Relaxed structures from a DFT study of Re on Cu's site at the 1/2⟨110⟩ edge dislocation in Cu (Fm-3m)

They can include metastable forms and reference structures, such as a clean host or a free molecule. Learned potentials proposed many of the starting structures, and made any amorphous part.

The defect in the dipole's cell (Cu743Re), relaxed in PBEsol with the first 504 atoms held:
744
Lattice="39.2928 0 0 0.0652 24.6673 2.1821 0 0 8.7284" pbc="T T T"
Cu 5.089 1.185 0.643
Cu 7.713 1.241 0.63
Cu 12.999 1.242 0.629
Cu 15.63 1.194 0.639
Cu 10.354 1.254 0.627
Cu 18.799 7.198 0.646
Cu 23.487 0.863 0.704
Cu 20.872 0.974 0.684
Cu 18.251 1.096 0.66
Cu 4.413 7.314 0.707
Cu 16.393 7.328 0.745
Cu 6.801 7.376 0.841
Cu 14.007 7.36 0.882
Cu 9.194 7.347 0.952
Cu 11.606 7.337 0.968
Cu 11.69 3.262 1.247
Cu 1.09 3.043 1.344
Cu 19.637 3.057 1.338
Cu 3.714 3.163 1.313
Cu 6.355 3.248 1.277
Cu 14.358 3.248 1.267
Cu 17.007 3.177 1.303
Cu 9.016 3.266 1.251
Cu 25.071 9.005 1.345
Cu 27.552 8.967 1.328
Cu 30.038 8.955 1.322
Cu 32.524 8.962 1.328
Cu 35.009 8.998 1.342
Cu 27.433 2.8 1.384
Cu 22.25 2.94 1.364
Cu 24.846 2.852 1.379
Cu 22.6 9.085 1.366
Cu 37.483 9.075 1.36
Cu 0.648 9.191 1.385
Cu 20.147 9.207 1.397
Cu 3.089 9.328 1.43
Cu 17.708 9.346 1.448
Cu 22.742 15.31 1.433
Cu 5.526 9.432 1.498
Cu 15.269 9.433 1.52
Cu 20.303 15.45 1.482
Cu 5.437 15.64 1.531
Cu 15.375 15.643 1.532
Cu 17.848 15.568 1.511
Cu 7.921 15.679 1.546
Cu 12.893 15.679 1.548
Cu 10.399 9.442 1.607
Cu 12.832 9.444 1.587
Cu 7.966 9.455 1.571
Cu 10.407 15.689 1.554
Cu 10.356 5.27 1.825
Cu 13.034 5.269 1.841
Cu 4.961 5.233 1.935
Cu 15.742 5.24 1.909
Cu 7.671 5.276 1.856
Cu 21.044 5.02 2.031
Cu 38.989 5.01 2.039
Cu 2.3 5.124 2.001
Cu 18.425 5.138 1.986
Cu 28.745 4.833 2.072
Cu 31.298 4.831 2.073
Cu 23.625 4.925 2.056
Cu 26.189 4.862 2.068
Cu 33.853 4.858 2.071
Cu 36.414 4.918 2.061
Cu 23.883 11.112 2.106
Cu 26.346 11.054 2.075
Cu 21.429 11.22 2.137
Cu 24.061 17.325 2.143
Cu 1.818 11.341 2.164
Cu 18.982 11.357 2.171
Cu 4.266 11.46 2.203
Cu 6.72 11.522 2.248
Cu 16.533 11.468 2.212
Cu 21.652 17.459 2.234
Cu 24.803 23.457 2.235
Cu 22.181 23.559 2.213
Cu 19.561 23.681 2.189
Cu 3.9 23.779 2.171
Cu 16.947 23.789 2.17
Cu 6.506 23.856 2.16
Cu 9.114 23.892 2.158
Cu 11.727 23.894 2.159
Cu 14.338 23.862 2.16
Cu 9.175 11.532 2.286
Cu 11.625 11.528 2.291
Cu 14.078 11.518 2.26
Cu 19.193 17.585 2.266
Cu 6.636 17.729 2.274
Cu 14.188 17.732 2.275
Cu 16.699 17.677 2.273
Cu 9.154 17.755 2.276
Cu 11.671 17.755 2.277
Cu 3.779 1.138 2.835
Cu 6.399 1.22 2.817
Cu 14.316 1.224 2.814
Cu 16.941 1.15 2.831
Cu 9.031 1.251 2.81
Cu 11.678 1.251 2.809
Cu 24.998 6.94 2.784
Cu 27.512 6.899 2.781
Cu 30.03 6.886 2.78
Cu 32.547 6.896 2.782
Cu 35.064 6.934 2.784
Cu 22.495 7.017 2.787
Cu 37.572 7.008 2.784
Cu 0.765 7.115 2.794
Cu 20.02 7.13 2.805
Cu 3.209 7.248 2.841
Cu 25.143 13.148 2.826
Cu 24.791 0.82 2.893
Cu 22.18 0.915 2.877
Cu 19.562 1.036 2.854
Cu 17.591 7.269 2.869
Cu 22.69 13.235 2.871
Cu 20.244 13.369 2.907
Cu 17.794 13.494 2.938
Cu 5.608 7.36 2.953
Cu 15.2 7.36 2.996
Cu 5.47 13.57 2.965
Cu 7.936 13.607 2.993
Cu 10.403 13.612 3.007
Cu 12.869 13.604 2.997
Cu 15.334 13.572 2.97
Cu 20.692 19.578 3.042
Cu 18.099 19.684 3.009
Cu 5.306 19.753 2.991
Cu 7.864 19.8 2.985
Cu 10.417 19.815 2.985
Cu 12.971 19.803 2.987
Cu 15.529 19.76 2.993
Cu 12.81 7.347 3.118
Cu 7.995 7.365 3.088
Cu 23.334 19.458 3.099
Cu 10.399 7.336 3.155
Cu 7.683 3.263 3.444
Cu 10.353 3.264 3.428
Cu 13.026 3.259 3.437
Cu 20.946 2.996 3.534
Cu 2.4 3.104 3.512
Cu 18.324 3.12 3.504
Cu 5.032 3.214 3.477
Cu 15.685 3.222 3.467
Cu 23.833 9.04 3.537
Cu 26.311 8.982 3.518
Cu 28.795 8.958 3.506
Cu 31.281 8.956 3.506
Cu 33.767 8.975 3.517
Cu 36.248 9.031 3.533
Cu 26.14 2.821 3.565
Cu 23.549 2.892 3.555
Cu 21.371 9.142 3.562
Cu 38.715 9.129 3.553
Cu 1.87 9.259 3.587
Cu 18.926 9.278 3.602
Cu 4.307 9.389 3.643
Cu 23.96 15.253 3.582
Cu 21.523 15.38 3.643
Cu 14.05 9.445 3.74
Cu 16.489 9.4 3.664
Cu 6.747 9.452 3.719
Cu 19.077 15.513 3.68
Cu 4.199 15.605 3.705
Cu 16.613 15.611 3.704
Cu 6.678 15.664 3.721
Cu 9.164 15.687 3.733
Cu 11.65 15.686 3.735
Cu 14.135 15.665 3.723
Cu 22.108 21.536 3.732
Cu 19.487 21.659 3.703
Cu 6.545 21.821 3.673
Cu 14.296 21.827 3.674
Cu 16.885 21.76 3.683
Cu 9.128 21.856 3.671
Cu 11.711 21.858 3.672
Cu 9.183 9.448 3.778
Cu 11.615 9.441 3.786
Cu 9.018 5.274 4.016
Cu 11.693 5.269 4.009
Cu 17.093 5.196 4.133
Cu 6.315 5.265 4.074
Cu 14.385 5.262 4.051
Cu 24.909 4.889 4.246
Cu 35.132 4.884 4.25
Cu 22.338 4.968 4.228
Cu 37.699 4.961 4.234
Cu 0.993 5.065 4.204
Cu 19.741 5.077 4.194
Cu 3.622 5.183 4.154
Cu 27.579 11.041 4.244
Cu 27.468 4.844 4.253
Cu 30.021 4.828 4.255
Cu 32.575 4.841 4.255
Cu 25.114 11.077 4.273
Cu 22.654 11.16 4.304
Cu 20.205 11.288 4.336
Cu 5.203 23.822 4.347
Cu 15.642 23.831 4.346
Cu 7.809 23.879 4.34
Cu 10.42 23.897 4.341
Cu 13.033 23.882 4.341
Cu 3.041 11.406 4.365
Cu 17.758 11.419 4.373
Cu 5.492 11.499 4.407
Cu 15.305 11.501 4.418
Cu 22.862 17.388 4.38
Cu 20.428 17.526 4.438
Cu 23.492 23.503 4.407
Cu 20.87 23.62 4.383
Cu 18.253 23.739 4.361
Cu 7.948 11.531 4.452
Cu 10.4 11.53 4.475
Cu 12.851 11.526 4.461
Cu 17.949 17.636 4.453
Cu 5.379 17.704 4.455
Cu 7.895 17.745 4.457
Cu 12.93 17.747 4.459
Cu 15.445 17.709 4.456
Cu 10.413 17.758 4.459
Cu 20.872 0.974 5.048
Cu 18.251 1.096 5.024
Cu 5.089 1.185 5.007
Cu 7.713 1.241 4.994
Cu 12.999 1.242 4.993
Cu 15.63 1.194 5.003
Cu 10.354 1.254 4.991
Cu 26.254 6.915 4.964
Cu 28.771 6.889 4.962
Cu 31.288 6.888 4.963
Cu 33.806 6.911 4.966
Cu 23.744 6.974 4.967
Cu 36.32 6.966 4.966
Cu 21.253 7.069 4.975
Cu 38.819 7.058 4.969
Cu 1.993 7.179 4.992
Cu 18.799 7.198 5.011
Cu 23.916 13.183 5.031
Cu 23.487 0.863 5.068
Cu 4.413 7.314 5.071
Cu 16.393 7.328 5.109
Cu 21.467 13.3 5.072
Cu 19.02 13.436 5.105
Cu 4.239 13.533 5.133
Cu 16.565 13.54 5.136
Cu 6.801 7.376 5.206
Cu 14.007 7.36 5.246
Cu 6.703 13.594 5.162
Cu 9.17 13.612 5.185
Cu 11.636 13.61 5.187
Cu 14.101 13.593 5.167
Cu 22.005 19.517 5.248
Cu 19.391 19.634 5.205
Cu 16.812 19.727 5.182
Cu 6.586 19.781 5.169
Cu 9.141 19.811 5.166
Cu 11.694 19.812 5.167
Cu 14.249 19.785 5.171
Cu 9.194 7.347 5.316
Cu 11.606 7.337 5.332
Cu 6.355 3.248 5.641
Cu 14.358 3.248 5.632
Cu 9.016 3.266 5.615
Cu 11.69 3.262 5.612
Cu 27.433 2.8 5.749
Cu 22.25 2.94 5.728
Cu 24.846 2.852 5.743
Cu 1.09 3.043 5.708
Cu 19.637 3.057 5.702
Cu 3.714 3.163 5.677
Cu 17.007 3.177 5.668
Cu 25.071 9.005 5.709
Cu 27.552 8.967 5.693
Cu 30.038 8.955 5.686
Cu 32.524 8.962 5.692
Cu 35.009 8.998 5.707
Cu 22.6 9.085 5.73
Cu 37.483 9.075 5.724
Cu 0.648 9.191 5.75
Cu 20.147 9.207 5.761
Cu 3.089 9.328 5.794
Cu 17.708 9.346 5.812
Cu 22.742 15.31 5.798
Cu 20.303 15.45 5.846
Cu 5.526 9.432 5.862
Cu 15.269 9.433 5.884
Cu 7.966 9.455 5.936
Cu 5.437 15.64 5.896
Cu 15.375 15.643 5.896
Cu 17.848 15.568 5.875
Cu 7.921 15.679 5.91
Cu 10.407 15.689 5.918
Cu 12.893 15.679 5.912
Cu 23.424 21.477 5.933
Cu 20.795 21.598 5.898
Cu 18.184 21.713 5.874
Cu 5.251 21.791 5.859
Cu 7.837 21.843 5.854
Cu 13.003 21.847 5.855
Cu 15.589 21.798 5.86
Cu 10.42 21.861 5.854
Cu 10.399 9.442 5.971
Cu 12.832 9.444 5.951
Cu 7.671 5.276 6.22
Cu 10.356 5.27 6.189
Cu 13.034 5.268 6.205
Cu 18.425 5.138 6.35
Cu 4.961 5.233 6.299
Cu 15.742 5.24 6.273
Cu 28.745 4.833 6.436
Cu 31.298 4.831 6.437
Cu 23.625 4.925 6.421
Cu 26.189 4.862 6.432
Cu 33.853 4.858 6.435
Cu 36.414 4.918 6.425
Cu 21.044 5.02 6.395
Cu 38.989 5.01 6.403
Cu 2.3 5.124 6.365
Cu 26.346 11.054 6.439
Cu 23.883 11.112 6.471
Cu 21.429 11.22 6.501
Cu 1.818 11.341 6.528
Cu 18.982 11.357 6.535
Cu 24.061 17.325 6.507
Cu 3.9 23.779 6.536
Cu 16.947 23.789 6.534
Cu 6.506 23.856 6.524
Cu 9.114 23.892 6.523
Cu 11.727 23.894 6.523
Cu 14.338 23.862 6.525
Cu 4.266 11.46 6.567
Cu 6.72 11.522 6.612
Cu 9.175 11.532 6.65
Cu 14.078 11.518 6.624
Cu 16.533 11.468 6.577
Cu 21.652 17.459 6.599
Cu 19.193 17.585 6.631
Cu 6.636 17.729 6.638
Cu 14.188 17.732 6.639
Cu 16.699 17.677 6.637
Cu 9.154 17.755 6.641
Cu 11.671 17.755 6.642
Cu 24.803 23.457 6.599
Cu 22.181 23.559 6.577
Cu 19.561 23.681 6.553
Cu 11.625 11.528 6.655
Cu 24.998 6.94 7.148
Cu 27.512 6.899 7.145
Cu 30.03 6.886 7.144
Cu 32.547 6.896 7.146
Cu 35.064 6.934 7.148
Cu 37.572 7.008 7.148
Cu 22.18 0.915 7.241
Cu 19.562 1.036 7.218
Cu 3.779 1.138 7.199
Cu 6.399 1.22 7.181
Cu 14.316 1.224 7.178
Cu 16.941 1.15 7.195
Cu 9.031 1.251 7.173
Cu 11.678 1.251 7.173
Cu 22.495 7.017 7.151
Cu 0.765 7.115 7.157
Cu 20.02 7.13 7.168
Cu 3.209 7.248 7.204
Cu 17.591 7.269 7.233
Cu 25.143 13.148 7.19
Cu 22.69 13.235 7.235
Cu 24.791 0.82 7.256
Cu 5.608 7.36 7.316
Cu 20.244 13.369 7.271
Cu 17.794 13.494 7.303
Cu 5.47 13.57 7.33
Cu 15.334 13.572 7.334
Cu 7.864 19.8 7.349
Cu 10.417 19.815 7.349
Cu 15.2 7.36 7.36
Cu 7.936 13.607 7.357
Cu 10.403 13.612 7.371
Cu 12.869 13.604 7.362
Cu 20.692 19.578 7.406
Cu 18.099 19.684 7.374
Cu 5.306 19.753 7.355
Cu 12.971 19.803 7.351
Cu 15.529 19.76 7.357
Cu 10.399 7.336 7.519
Cu 12.809 7.347 7.482
Cu 7.995 7.365 7.452
Cu 23.334 19.458 7.463
Cu 5.032 3.214 7.841
Cu 15.685 3.222 7.83
Cu 7.683 3.263 7.808
Cu 10.353 3.264 7.792
Cu 13.026 3.259 7.801
Cu 26.14 2.821 7.929
Cu 23.549 2.892 7.919
Cu 20.946 2.996 7.898
Cu 2.4 3.104 7.875
Cu 18.324 3.12 7.868
Cu 23.833 9.04 7.901
Cu 26.311 8.982 7.882
Cu 28.795 8.958 7.869
Cu 31.281 8.956 7.869
Cu 33.767 8.975 7.881
Cu 36.248 9.031 7.896
Cu 21.371 9.142 7.926
Cu 38.715 9.129 7.917
Cu 23.96 15.253 7.947
Cu 1.87 9.259 7.951
Cu 18.926 9.278 7.965
Cu 4.307 9.389 8.007
Cu 16.489 9.4 8.028
Cu 21.523 15.379 8.007
Cu 19.077 15.513 8.045
Cu 6.545 21.821 8.037
Cu 14.296 21.827 8.038
Cu 16.885 21.76 8.048
Cu 9.128 21.856 8.036
Cu 11.711 21.858 8.036
Cu 9.183 9.448 8.142
Cu 14.05 9.445 8.104
Cu 6.747 9.452 8.083
Cu 4.199 15.605 8.07
Cu 16.613 15.611 8.069
Cu 6.678 15.664 8.086
Cu 9.164 15.687 8.098
Cu 11.65 15.686 8.099
Cu 14.135 15.665 8.088
Cu 22.108 21.536 8.097
Cu 19.487 21.659 8.067
Cu 11.615 9.441 8.15
Cu 6.315 5.265 8.438
Cu 9.018 5.274 8.38
Cu 11.693 5.269 8.373
Cu 14.385 5.262 8.414
Cu 3.622 5.183 8.518
Cu 17.093 5.196 8.497
Cu 27.468 4.844 8.616
Cu 30.021 4.828 8.618
Cu 32.575 4.841 8.619
Cu 24.909 4.889 8.609
Cu 35.132 4.884 8.613
Cu 22.338 4.968 8.592
Cu 37.699 4.961 8.597
Cu 0.993 5.065 8.568
Cu 19.741 5.077 8.558
Cu 27.579 11.041 8.608
Cu 25.114 11.077 8.637
Cu 22.654 11.16 8.668
Cu 20.205 11.288 8.699
Cu 3.041 11.406 8.729
Cu 17.758 11.419 8.737
Cu 22.862 17.388 8.744
Cu 20.87 23.62 8.748
Cu 18.253 23.739 8.725
Cu 5.203 23.822 8.711
Cu 15.642 23.831 8.711
Cu 7.809 23.879 8.705
Cu 10.42 23.897 8.706
Cu 13.033 23.882 8.706
Cu 5.492 11.499 8.771
Cu 7.948 11.531 8.816
Cu 10.4 11.53 8.839
Cu 12.851 11.526 8.825
Cu 15.305 11.501 8.782
Cu 20.428 17.526 8.803
Cu 17.949 17.636 8.818
Cu 5.379 17.704 8.82
Cu 7.895 17.745 8.822
Cu 12.93 17.747 8.823
Cu 15.445 17.709 8.821
Cu 10.413 17.758 8.824
Cu 23.492 23.503 8.771
Cu 26.254 6.915 9.328
Cu 28.771 6.889 9.326
Cu 31.288 6.888 9.327
Cu 33.806 6.911 9.329
Cu 23.744 6.974 9.331
Cu 36.32 6.966 9.33
Cu 21.253 7.069 9.338
Cu 38.819 7.058 9.332
Cu 1.993 7.179 9.356
Cu 23.916 13.183 9.396
Cu 21.467 13.3 9.436
Cu 19.02 13.436 9.47
Cu 4.239 13.533 9.498
Cu 16.565 13.54 9.501
Cu 6.703 13.594 9.527
Cu 9.17 13.612 9.549
Cu 14.101 13.593 9.532
Cu 16.812 19.727 9.546
Cu 6.586 19.781 9.534
Cu 9.141 19.811 9.531
Cu 11.694 19.812 9.532
Cu 14.249 19.785 9.536
Cu 11.636 13.61 9.552
Cu 22.005 19.517 9.613
Cu 19.391 19.634 9.57
Cu 18.184 21.713 10.239
Cu 5.251 21.791 10.224
Cu 7.837 21.843 10.218
Cu 13.003 21.847 10.22
Cu 15.589 21.798 10.224
Cu 10.42 21.861 10.219
Cu 23.424 21.477 10.297
Cu 20.795 21.598 10.263
Cu 26.095 0.787 0.714
Cu 28.708 0.75 0.714
Cu 31.32 0.751 0.715
Cu 33.928 0.79 0.711
Cu 36.534 0.86 0.703
Cu 39.146 0.965 0.685
Cu 2.471 1.084 0.664
Cu 30.016 2.783 1.384
Cu 32.598 2.799 1.385
Cu 35.184 2.849 1.38
Cu 37.776 2.933 1.365
Cu 25.178 15.216 1.361
Cu 34.922 15.188 1.375
Cu 37.354 15.315 1.449
Cu 0.505 15.442 1.49
Cu 2.962 15.56 1.515
Cu 28.84 17.306 1.912
Cu 31.243 17.295 1.912
Cu 33.62 17.2 2.005
Cu 26.445 17.282 2.003
Cu 28.81 11.033 2.053
Cu 31.277 11.028 2.054
Cu 33.744 11.042 2.077
Cu 36.21 11.1 2.104
Cu 38.666 11.208 2.132
Cu 36.005 17.345 2.183
Cu 27.432 23.405 2.243
Cu 30.08 23.388 2.245
Cu 32.718 23.406 2.239
Cu 35.347 23.461 2.228
Cu 37.966 23.555 2.213
Cu 1.291 23.672 2.19
Cu 38.442 17.456 2.251
Cu 1.623 17.575 2.271
Cu 4.123 17.669 2.274
Cu 27.597 13.12 2.781
Cu 30.047 13.112 2.763
Cu 32.498 13.104 2.787
Cu 34.956 13.128 2.832
Cu 27.399 0.765 2.897
Cu 30.007 0.754 2.898
Cu 32.624 0.762 2.896
Cu 35.231 0.817 2.891
Cu 37.846 0.917 2.879
Cu 1.163 1.025 2.858
Cu 37.409 13.225 2.871
Cu 0.56 13.36 2.908
Cu 3.01 13.483 2.938
Cu 0.157 19.569 3.039
Cu 2.741 19.673 3.007
Cu 36.817 19.468 3.093
Re 34.135 19.347 3.159
Cu 26.039 19.385 3.18
Cu 28.738 19.376 3.224
Cu 31.43 19.375 3.217
Cu 39.08 2.989 3.54
Cu 26.4 15.201 3.504
Cu 28.835 15.204 3.453
Cu 31.266 15.197 3.458
Cu 33.701 15.169 3.52
Cu 28.722 2.79 3.568
Cu 31.308 2.785 3.567
Cu 33.89 2.82 3.563
Cu 36.478 2.885 3.556
Cu 36.144 15.234 3.596
Cu 38.577 15.376 3.651
Cu 1.733 15.504 3.687
Cu 38.048 21.539 3.732
Cu 1.362 21.65 3.705
Cu 3.959 21.751 3.683
Cu 24.743 21.429 3.768
Cu 27.401 21.386 3.798
Cu 30.071 21.384 3.806
Cu 32.739 21.399 3.797
Cu 35.422 21.453 3.771
Cu 27.643 17.296 4.127
Cu 30.055 17.308 4.083
Cu 32.469 17.291 4.14
Cu 30.044 11.031 4.232
Cu 32.511 11.032 4.246
Cu 34.978 11.063 4.274
Cu 37.44 11.149 4.299
Cu 0.597 11.274 4.33
Cu 34.849 17.225 4.322
Cu 25.255 17.289 4.256
Cu 37.241 17.387 4.406
Cu 0.386 17.519 4.445
Cu 26.116 23.424 4.423
Cu 28.75 23.397 4.428
Cu 31.391 23.402 4.429
Cu 34.034 23.431 4.418
Cu 36.667 23.515 4.407
Cu 39.28 23.616 4.385
Cu 2.597 23.728 4.363
Cu 2.869 17.626 4.455
Cu 28.824 13.117 4.949
Cu 2.472 1.084 5.029
Cu 26.37 13.128 4.983
Cu 31.273 13.109 4.952
Cu 33.727 13.111 4.992
Cu 36.184 13.167 5.036
Cu 31.321 0.748 5.079
Cu 26.095 0.788 5.078
Cu 28.706 0.751 5.08
Cu 33.928 0.787 5.073
Cu 36.534 0.858 5.066
Cu 39.147 0.964 5.051
Cu 38.631 13.291 5.072
Cu 1.784 13.425 5.107
Cu 38.156 19.513 5.239
Cu 1.456 19.624 5.205
Cu 4.026 19.717 5.18
Cu 24.677 19.411 5.321
Cu 35.505 19.396 5.32
Cu 27.387 19.376 5.392
Cu 30.062 19.374 5.405
Cu 32.751 19.372 5.396
Cu 30.05 15.204 5.627
Cu 30.016 2.783 5.749
Cu 32.599 2.797 5.749
Cu 35.184 2.847 5.744
Cu 37.776 2.933 5.73
Cu 25.179 15.216 5.726
Cu 27.617 15.199 5.653
Cu 32.482 15.186 5.664
Cu 34.925 15.182 5.753
Cu 37.358 15.305 5.808
Cu 0.506 15.443 5.853
Cu 2.963 15.559 5.879
Cu 36.736 21.476 5.928
Cu 0.061 21.594 5.902
Cu 2.664 21.704 5.875
Cu 26.07 21.399 5.967
Cu 28.735 21.383 5.989
Cu 31.402 21.382 5.987
Cu 34.085 21.388 5.952
Cu 28.842 17.306 6.273
Cu 31.252 17.297 6.277
Cu 28.811 11.035 6.417
Cu 31.277 11.03 6.418
Cu 33.745 11.043 6.441
Cu 26.446 17.282 6.369
Cu 33.645 17.259 6.402
Cu 36.21 11.1 6.469
Cu 38.665 11.21 6.497
Cu 36.039 17.315 6.547
Cu 38.455 17.456 6.614
Cu 1.626 17.576 6.637
Cu 4.124 17.669 6.637
Cu 27.431 23.405 6.61
Cu 30.073 23.393 6.61
Cu 32.722 23.397 6.602
Cu 35.347 23.452 6.59
Cu 37.969 23.555 6.576
Cu 1.294 23.673 6.557
Cu 27.596 13.118 7.144
Cu 30.047 13.114 7.126
Cu 37.84 0.909 7.241
Cu 1.162 1.024 7.222
Cu 32.5 13.107 7.152
Cu 34.957 13.127 7.201
Cu 37.407 13.229 7.237
Cu 30.014 0.746 7.26
Cu 27.401 0.764 7.261
Cu 32.626 0.761 7.258
Cu 35.23 0.815 7.253
Cu 0.56 13.36 7.272
Cu 3.01 13.484 7.302
Cu 0.159 19.571 7.404
Cu 2.742 19.674 7.373
Cu 26.036 19.385 7.544
Cu 34.128 19.374 7.52
Cu 36.837 19.453 7.454
Cu 28.73 19.375 7.589
Cu 31.398 19.366 7.582
Cu 28.83 15.201 7.815
Cu 31.26 15.191 7.819
Cu 28.724 2.787 7.93
Cu 31.308 2.785 7.931
Cu 33.891 2.819 7.928
Cu 36.478 2.885 7.92
Cu 39.078 2.986 7.902
Cu 26.398 15.2 7.869
Cu 33.699 15.183 7.884
Cu 36.141 15.244 7.965
Cu 38.577 15.376 8.017
Cu 3.959 21.751 8.049
Cu 1.732 15.504 8.05
Cu 24.745 21.43 8.133
Cu 32.751 21.373 8.144
Cu 35.408 21.426 8.116
Cu 38.04 21.531 8.096
Cu 1.364 21.652 8.069
Cu 27.4 21.387 8.163
Cu 30.075 21.378 8.172
Cu 30.042 17.306 8.445
Cu 27.639 17.294 8.492
Cu 32.442 17.266 8.5
Cu 30.042 11.028 8.594
Cu 32.511 11.03 8.61
Cu 34.979 11.061 8.639
Cu 25.253 17.288 8.621
Cu 34.833 17.271 8.648
Cu 37.44 11.15 8.664
Cu 0.596 11.275 8.694
Cu 39.276 23.612 8.748
Cu 2.598 23.729 8.728
Cu 37.233 17.387 8.771
Cu 0.385 17.519 8.813
Cu 2.871 17.626 8.82
Cu 26.115 23.425 8.788
Cu 28.754 23.393 8.793
Cu 31.404 23.388 8.789
Cu 34.034 23.422 8.775
Cu 36.655 23.5 8.766
Cu 26.369 13.128 9.348
Cu 28.821 13.116 9.313
Cu 31.267 13.098 9.313
Cu 33.728 13.107 9.353
Cu 36.185 13.17 9.4
Cu 38.631 13.294 9.438
Cu 1.784 13.425 9.47
Cu 4.025 19.717 9.545
Cu 35.485 19.413 9.646
Cu 38.145 19.511 9.613
Cu 1.452 19.624 9.567
Cu 24.679 19.412 9.686
Cu 32.766 19.352 9.718
Cu 27.389 19.376 9.756
Cu 30.069 19.372 9.778
Cu 27.615 15.199 10.02
Cu 30.046 15.201 9.993
Cu 32.471 15.155 10.02
Cu 2.659 21.703 10.241
Cu 26.072 21.399 10.333
Cu 31.413 21.374 10.34
Cu 34.08 21.401 10.318
Cu 36.73 21.482 10.287
Cu 0.054 21.591 10.263
Cu 28.74 21.381 10.352
